Relaxed crystal structures

Ca4Ni3(CN)2C (C2/m), relaxed in r2SCAN:
{"group": "C2/m", "cell": {"a": 11.462, "b": 3.695, "c": 9.014, "beta": 111.34}, "sites": [["Ca", "4i", 0.1058, 0, 0.4092], ["Ca", "4i", 0.2639, 0, 0.8367], ["Ni", "2a", 0, 0, 0], ["Ni", "4i", 0.4517, 0, 0.1711], ["C", "2b", 0, 0.5, 0], ["C", "4i", 0.3865, 0, 0.3191], ["N", "4i", 0.3028, 0, 0.3826]]}

CaF2 (Fm-3m), no spin, relaxed in r2SCAN:
{"group": "Fm-3m", "cell": {"a": 5.44}, "sites": [["Ca", "4a", 0, 0, 0], ["F", "8c", 0.25, 0.25, 0.25]]}

Ca4Ni3(CN)2C (C2/m), relaxed in LDA:
{"group": "C2/m", "cell": {"a": 11.241, "b": 3.625, "c": 8.835, "beta": 112.07}, "sites": [["Ca", "4i", 0.1049, 0, 0.4114], ["Ca", "4i", 0.2627, 0, 0.8337], ["Ni", "2a", 0, 0, 0], ["Ni", "4i", 0.4521, 0, 0.1725], ["C", "2b", 0, 0.5, 0], ["C", "4i", 0.3895, 0, 0.3269], ["N", "4i", 0.2998, 0, 0.3828]]}
